Relaxed surfaces of OsPt8Co23 (Amm2)

Miller indices refer to the conventional cell with roughly a = 4.2 Å, b = 10.4 Å, c = 17.9 Å. A slab's termination, or an adsorbate's site, needn't be the most stable one. Unless it was free, the lattice is the bulk crystal's, which may come from another functional.

A (100) slab (69 Co, 3 Os and 24 Pt atoms, net moment 145.8 μB), relaxed in r2SCAN with the first 48 atoms held:
96
Lattice="10.3897 0 0 -5.1302 9.0348 0 0 0 24.7174" pbc="T T F"
Os 10.35 0.023 5.925
Pt 1.329 2.292 5.863
Pt 6.5 2.265 5.91
Pt 3.923 6.747 5.863
Pt -1.251 6.776 5.916
Co 2.66 0.036 5.987
Co 5.161 0.021 6.027
Co 7.79 0.018 5.994
Co 3.907 2.225 6.027
Co 9.091 2.252 5.994
Co 0.071 4.544 6.026
Co 2.595 4.538 6.029
Co 5.254 4.538 6.027
Co 7.79 4.537 6.027
Co 1.343 6.729 6.026
Co 6.541 6.704 5.987
Co -0.029 1.482 7.956
Co 2.677 1.473 7.971
Co 5.144 1.466 7.986
Co 7.889 1.456 7.985
Pt -1.266 3.765 8.042
Co 1.329 3.848 7.976
Pt 3.924 3.764 8.048
Co 6.525 3.837 7.986
Co -2.625 5.968 7.981
Co 0.104 5.988 7.989
Co 2.569 5.979 7.976
Co 5.301 5.98 7.971
Pt -3.789 8.254 8.008
Pt 1.361 8.276 8.042
Co 3.956 8.328 7.956
Co -1.227 8.37 7.981
Co 5.127 0.045 10.075
Co 7.831 0.04 10.075
Os 10.336 0.031 10.075
Co 2.698 0.069 10.075
Co 3.915 2.178 10.075
Co 9.092 2.206 10.075
Pt 1.335 2.304 10.075
Pt 6.508 2.26 10.075
Co 0.1 4.576 10.075
Co 2.547 4.566 10.075
Co 5.299 4.555 10.075
Co 7.752 4.554 10.075
Co 1.329 6.688 10.075
Pt 3.915 6.736 10.075
Co 6.532 6.655 10.075
Pt -1.27 6.788 10.075
Co 7.915 1.441 12.131
Co 2.7 1.465 12.135
Co 5.126 1.455 12.131
Co 1.325 3.875 12.138
Co 6.525 3.859 12.131
Co -2.644 5.955 12.131
Co 0.121 5.978 12.133
Co 2.544 5.969 12.138
Co 5.319 5.963 12.135
Co -1.224 8.394 12.131
Co -0.045 1.48 12.156
Pt -1.267 3.768 12.162
Pt 3.923 3.764 12.159
Pt -3.783 8.25 12.165
Pt 1.357 8.276 12.162
Co 3.95 8.343 12.156
Co 5.135 0.037 14.237
Co 3.915 2.179 14.234
Pt 1.336 2.305 14.181
Pt 6.509 2.259 14.152
Co 0.092 4.571 14.246
Co 2.555 4.561 14.238
Co 5.298 4.555 14.234
Co 7.763 4.551 14.237
Co 1.33 6.698 14.246
Pt 3.915 6.734 14.181
Pt -1.271 6.788 14.154
Co 7.828 0.028 14.26
Os 10.351 0.022 14.276
Co 2.679 0.058 14.257
Co 9.101 2.214 14.26
Co 6.532 6.676 14.257
Co 2.659 1.486 16.206
Co 5.179 1.486 16.181
Co 7.853 1.477 16.182
Co 1.327 3.831 16.206
Co 6.524 3.797 16.181
Co -2.584 6.005 16.192
Co 0.057 6.015 16.192
Co 2.583 5.989 16.206
Co 5.28 5.988 16.206
Co -1.239 8.317 16.192
Co 0.002 1.541 16.256
Pt -1.274 3.783 16.338
Pt 3.928 3.761 16.31
Pt 1.341 8.275 16.338
Co 3.92 8.272 16.256
Pt -3.818 8.271 16.392

A (100) slab with H2O added as an adsorbate (69 Co, 2 H, 1 O, 3 Os and 24 Pt atoms, net moment 146.5 μB), relaxed in r2SCAN with the first 48 atoms held:
99
Lattice="10.3897 0 0 -5.1302 9.0348 0 0 0 24.7174" pbc="T T F"
Pt -3.822 8.273 5.835
Pt -1.278 3.783 5.886
Pt 3.924 3.764 5.908
Pt 1.339 8.278 5.886
Co -0.005 1.539 5.969
Co 2.654 1.489 6.014
Co 5.17 1.487 6.034
Co 7.853 1.476 6.037
Co 1.323 3.832 6.014
Co 6.52 3.805 6.034
Co -2.593 6.005 6.023
Co 0.059 6.014 6.023
Co 2.581 5.992 6.014
Co 5.275 5.992 6.014
Co -1.243 8.324 6.023
Co 3.919 8.279 5.969
Co 5.133 0.039 7.986
Co 7.823 0.029 7.968
Os 10.348 0.025 7.957
Co 2.673 0.059 7.967
Co 3.91 2.185 7.986
Co 9.097 2.218 7.968
Pt 1.331 2.307 8.037
Co 0.086 4.572 7.977
Co 2.554 4.561 7.983
Co 5.29 4.556 7.986
Co 7.76 4.552 7.986
Co 1.326 6.702 7.977
Pt 3.911 6.738 8.037
Co 6.528 6.681 7.967
Pt 6.505 2.262 8.053
Pt -1.274 6.79 8.05
Co 7.9 1.45 10.075
Co -0.041 1.494 10.075
Co 2.695 1.468 10.075
Co 5.133 1.466 10.075
Pt -1.271 3.771 10.075
Pt 3.919 3.767 10.075
Co 6.519 3.847 10.075
Co 1.322 3.873 10.075
Co -2.632 5.96 10.075
Co 0.105 5.987 10.075
Co 2.544 5.973 10.075
Co 5.314 5.966 10.075
Pt -3.784 8.251 10.075
Pt 1.353 8.278 10.075
Co 3.941 8.333 10.075
Co -1.223 8.381 10.075
Co 7.838 0.049 12.139
Co 5.113 0.053 12.133
Co 3.907 2.16 12.134
Co 9.087 2.195 12.139
Co 0.11 4.584 12.126
Co 2.537 4.571 12.128
Co 5.31 4.57 12.133
Co 7.738 4.563 12.133
Co 1.328 6.676 12.126
Os 10.335 0.032 12.157
Co 2.687 0.064 12.155
Pt 1.328 2.303 12.167
Pt 6.501 2.264 12.153
Pt 3.912 6.742 12.168
Co 6.531 6.667 12.155
Pt -1.271 6.788 12.156
Co 2.683 1.471 14.248
Co 5.146 1.463 14.237
Co 7.879 1.461 14.228
Pt -1.26 3.768 14.157
Pt 3.924 3.765 14.159
Co 6.528 3.837 14.236
Co 1.328 3.858 14.244
Co -2.625 5.974 14.243
Co 0.104 5.987 14.233
Co 2.56 5.974 14.243
Co 5.306 5.976 14.247
Pt -3.814 8.269 14.247
Pt 1.36 8.27 14.157
Co -1.231 8.368 14.244
Co -0.041 1.465 14.289
Co 3.966 8.347 14.29
Co 2.685 0.05 16.234
Co 5.174 0.017 16.188
Co 7.778 0.008 16.204
Co 3.92 2.226 16.189
Co 9.093 2.267 16.202
Co 0.062 4.545 16.189
Co 2.594 4.538 16.187
Co 5.26 4.528 16.189
Co 7.799 4.528 16.187
Co 1.338 6.737 16.19
Co 6.541 6.674 16.233
Pt 6.51 2.259 16.326
Pt -1.255 6.779 16.312
Os 10.375 0.008 16.371
Pt 1.341 2.308 16.353
Pt 3.915 6.726 16.353
O 10.287 0.027 18.61
H 4.37 8.545 18.832
H -0.282 0.939 18.874

A (100) slab with H2O added as an adsorbate (69 Co, 2 H, 1 O, 3 Os and 24 Pt atoms, net moment 147.2 μB), relaxed in r2SCAN with the first 48 atoms held:
99
Lattice="10.3897 0 0 -5.1302 9.0348 0 0 0 24.7174" pbc="T T F"
Os 10.35 0.023 5.925
Pt 1.329 2.292 5.863
Pt 6.5 2.265 5.91
Pt 3.923 6.747 5.863
Pt -1.251 6.776 5.916
Co 2.66 0.036 5.987
Co 5.161 0.021 6.027
Co 7.79 0.018 5.994
Co 3.907 2.225 6.027
Co 9.091 2.252 5.994
Co 0.071 4.544 6.026
Co 2.595 4.538 6.029
Co 5.254 4.538 6.027
Co 7.79 4.537 6.027
Co 1.343 6.729 6.026
Co 6.541 6.704 5.987
Co -0.029 1.482 7.956
Co 2.677 1.473 7.971
Co 5.144 1.466 7.986
Co 7.889 1.456 7.985
Pt -1.266 3.765 8.042
Co 1.329 3.848 7.976
Pt 3.924 3.764 8.048
Co 6.525 3.837 7.986
Co -2.625 5.968 7.981
Co 0.104 5.988 7.989
Co 2.569 5.979 7.976
Co 5.301 5.98 7.971
Pt -3.789 8.254 8.008
Pt 1.361 8.276 8.042
Co 3.956 8.328 7.956
Co -1.227 8.37 7.981
Co 5.127 0.045 10.075
Co 7.831 0.04 10.075
Os 10.336 0.031 10.075
Co 2.698 0.069 10.075
Co 3.915 2.178 10.075
Co 9.092 2.206 10.075
Pt 1.335 2.304 10.075
Pt 6.508 2.26 10.075
Co 0.1 4.576 10.075
Co 2.547 4.566 10.075
Co 5.299 4.555 10.075
Co 7.752 4.554 10.075
Co 1.329 6.688 10.075
Pt 3.915 6.736 10.075
Co 6.532 6.655 10.075
Pt -1.27 6.788 10.075
Co 7.924 1.439 12.129
Co 2.69 1.471 12.146
Co 5.12 1.453 12.125
Co 1.327 3.861 12.149
Co 6.525 3.861 12.121
Co -2.641 5.956 12.126
Co 0.121 5.976 12.132
Co 2.538 5.964 12.133
Co 5.325 5.961 12.125
Co -1.227 8.395 12.13
Co -0.033 1.481 12.168
Pt -1.265 3.765 12.162
Pt 3.924 3.765 12.156
Pt -3.788 8.252 12.173
Pt 1.357 8.276 12.16
Co 3.955 8.348 12.158
Pt 6.512 2.259 14.133
Co 5.139 0.037 14.239
Co 3.917 2.182 14.234
Pt 1.329 2.305 14.232
Co 5.298 4.55 14.235
Co 0.099 4.579 14.24
Co 2.558 4.562 14.238
Co 7.755 4.551 14.227
Pt 3.921 6.729 14.159
Co 6.529 6.664 14.25
Pt -1.274 6.788 14.155
Co 7.821 0.019 14.258
Os 10.347 0.034 14.297
Co 2.685 0.063 14.252
Co 9.107 2.207 14.266
Co 1.332 6.704 14.25
Co 2.705 1.464 16.204
Co 5.199 1.498 16.179
Co 7.846 1.479 16.168
Co 6.521 3.778 16.178
Co 1.332 3.876 16.21
Co -2.584 5.99 16.193
Co 0.061 6.026 16.194
Co 2.597 6.004 16.203
Co 5.268 5.986 16.202
Co 3.912 8.233 16.243
Co -1.228 8.312 16.194
Pt -1.278 3.796 16.31
Pt 3.926 3.762 16.316
Co 0.008 1.524 16.356
Pt -3.8 8.236 16.372
Pt 1.344 8.281 16.357
O 0.049 1.551 18.504
H -0.004 0.632 18.798
H -0.757 1.988 18.81

A (100) slab with H2O added as an adsorbate (69 Co, 2 H, 1 O, 3 Os and 24 Pt atoms, net moment 147 μB), relaxed in r2SCAN with the first 48 atoms held:
99
Lattice="10.3897 0 0 -5.1302 9.0348 0 0 0 24.7174" pbc="T T F"
Pt -3.822 8.273 5.835
Pt -1.278 3.783 5.886
Pt 3.924 3.764 5.908
Pt 1.339 8.278 5.886
Co -0.005 1.539 5.969
Co 2.654 1.489 6.014
Co 5.17 1.487 6.034
Co 7.853 1.476 6.037
Co 1.323 3.832 6.014
Co 6.52 3.805 6.034
Co -2.593 6.005 6.023
Co 0.059 6.014 6.023
Co 2.581 5.992 6.014
Co 5.275 5.992 6.014
Co -1.243 8.324 6.023
Co 3.919 8.279 5.969
Co 5.133 0.039 7.986
Co 7.823 0.029 7.968
Os 10.348 0.025 7.957
Co 2.673 0.059 7.967
Co 3.91 2.185 7.986
Co 9.097 2.218 7.968
Pt 1.331 2.307 8.037
Co 0.086 4.572 7.977
Co 2.554 4.561 7.983
Co 5.29 4.556 7.986
Co 7.76 4.552 7.986
Co 1.326 6.702 7.977
Pt 3.911 6.738 8.037
Co 6.528 6.681 7.967
Pt 6.505 2.262 8.053
Pt -1.274 6.79 8.05
Co 7.9 1.45 10.075
Co -0.041 1.494 10.075
Co 2.695 1.468 10.075
Co 5.133 1.466 10.075
Pt -1.271 3.771 10.075
Pt 3.919 3.767 10.075
Co 6.519 3.847 10.075
Co 1.322 3.873 10.075
Co -2.632 5.96 10.075
Co 0.105 5.987 10.075
Co 2.544 5.973 10.075
Co 5.314 5.966 10.075
Pt -3.784 8.251 10.075
Pt 1.353 8.278 10.075
Co 3.941 8.333 10.075
Co -1.223 8.381 10.075
Co 5.123 0.046 12.143
Os 10.326 0.037 12.148
Co 2.696 0.065 12.149
Co 3.913 2.152 12.131
Co 9.085 2.201 12.141
Co 0.108 4.583 12.133
Co 2.529 4.577 12.127
Co 5.317 4.571 12.125
Co 7.744 4.559 12.131
Co 1.331 6.692 12.144
Co 6.531 6.659 12.142
Co 7.823 0.038 12.153
Pt 1.332 2.302 12.162
Pt 6.5 2.261 12.162
Pt 3.916 6.74 12.16
Pt -1.269 6.79 12.161
Pt 3.928 3.766 14.132
Co 7.894 1.453 14.236
Pt -1.265 3.769 14.172
Co 6.524 3.851 14.229
Co -2.637 5.964 14.23
Co 0.116 5.98 14.225
Co 2.575 5.977 14.246
Pt -3.792 8.252 14.207
Pt 1.348 8.279 14.217
Co 5.134 1.448 14.254
Co -0.029 1.484 14.273
Co 2.67 1.478 14.253
Co 1.333 3.845 14.25
Co 5.298 5.981 14.254
Co 3.955 8.329 14.269
Co -1.219 8.385 14.259
Co 2.659 0.032 16.22
Co 7.821 0.039 16.226
Co 3.902 2.259 16.172
Co 9.099 2.257 16.226
Co 0.081 4.532 16.196
Co 2.622 4.522 16.184
Co 5.231 4.536 16.186
Co 7.788 4.535 16.194
Co 1.351 6.679 16.192
Co 6.54 6.704 16.235
Co 5.182 0.008 16.305
Os 10.362 0.021 16.299
Pt 6.508 2.289 16.293
Pt -1.259 6.749 16.277
Pt 1.335 2.287 16.383
Pt 3.922 6.753 16.37
O 0.076 9.007 18.472
H 5.085 0.88 18.778
H -0.704 8.514 18.756

A (100) slab with NH3 added as an adsorbate (69 Co, 3 H, 1 N, 3 Os and 24 Pt atoms, net moment 146.5 μB), relaxed in r2SCAN with the first 48 atoms held:
100
Lattice="10.3897 0 0 -5.1302 9.0348 0 0 0 24.7174" pbc="T T F"
Pt -3.822 8.273 5.835
Pt -1.278 3.783 5.886
Pt 3.924 3.764 5.908
Pt 1.339 8.278 5.886
Co -0.005 1.539 5.969
Co 2.654 1.489 6.014
Co 5.17 1.487 6.034
Co 7.853 1.476 6.037
Co 1.323 3.832 6.014
Co 6.52 3.805 6.034
Co -2.593 6.005 6.023
Co 0.059 6.014 6.023
Co 2.581 5.992 6.014
Co 5.275 5.992 6.014
Co -1.243 8.324 6.023
Co 3.919 8.279 5.969
Co 5.133 0.039 7.986
Co 7.823 0.029 7.968
Os 10.348 0.025 7.957
Co 2.673 0.059 7.967
Co 3.91 2.185 7.986
Co 9.097 2.218 7.968
Pt 1.331 2.307 8.037
Co 0.086 4.572 7.977
Co 2.554 4.561 7.983
Co 5.29 4.556 7.986
Co 7.76 4.552 7.986
Co 1.326 6.702 7.977
Pt 3.911 6.738 8.037
Co 6.528 6.681 7.967
Pt 6.505 2.262 8.053
Pt -1.274 6.79 8.05
Co 7.9 1.45 10.075
Co -0.041 1.494 10.075
Co 2.695 1.468 10.075
Co 5.133 1.466 10.075
Pt -1.271 3.771 10.075
Pt 3.919 3.767 10.075
Co 6.519 3.847 10.075
Co 1.322 3.873 10.075
Co -2.632 5.96 10.075
Co 0.105 5.987 10.075
Co 2.544 5.973 10.075
Co 5.314 5.966 10.075
Pt -3.784 8.251 10.075
Pt 1.353 8.278 10.075
Co 3.941 8.333 10.075
Co -1.223 8.381 10.075
Co 7.838 0.049 12.137
Co 5.112 0.053 12.132
Co 3.907 2.162 12.133
Co 9.087 2.195 12.137
Co 0.11 4.585 12.125
Co 2.538 4.571 12.129
Co 5.309 4.57 12.133
Co 7.737 4.563 12.132
Co 1.327 6.675 12.125
Os 10.334 0.032 12.159
Co 2.687 0.064 12.154
Pt 1.327 2.303 12.166
Pt 6.501 2.264 12.153
Pt 3.912 6.743 12.166
Co 6.531 6.667 12.154
Pt -1.271 6.788 12.155
Co 2.685 1.468 14.243
Co 5.146 1.462 14.237
Co 7.879 1.462 14.228
Pt -1.261 3.768 14.155
Pt 3.923 3.764 14.163
Co 6.529 3.838 14.237
Co 1.328 3.86 14.242
Co -2.621 5.974 14.246
Co 0.102 5.989 14.235
Co 2.558 5.974 14.242
Co 5.309 5.975 14.243
Pt -3.815 8.269 14.245
Pt 1.36 8.27 14.155
Co -1.23 8.364 14.246
Co -0.044 1.462 14.291
Co 3.967 8.351 14.291
Co 5.173 0.015 16.188
Co 7.781 0.007 16.202
Co 2.69 0.05 16.23
Co 3.923 2.219 16.19
Co 9.096 2.265 16.202
Co 0.059 4.544 16.188
Co 2.587 4.542 16.189
Co 5.266 4.528 16.19
Co 7.8 4.529 16.188
Co 1.337 6.74 16.188
Co 6.544 6.671 16.23
Pt 1.349 2.308 16.34
Pt 6.511 2.258 16.327
Pt 3.918 6.722 16.34
Pt -1.255 6.779 16.324
Os 10.377 0.007 16.401
N 10.311 0.046 18.577
H -0.078 1.002 18.915
H 4.35 8.608 18.915
H -4.395 8.607 18.954
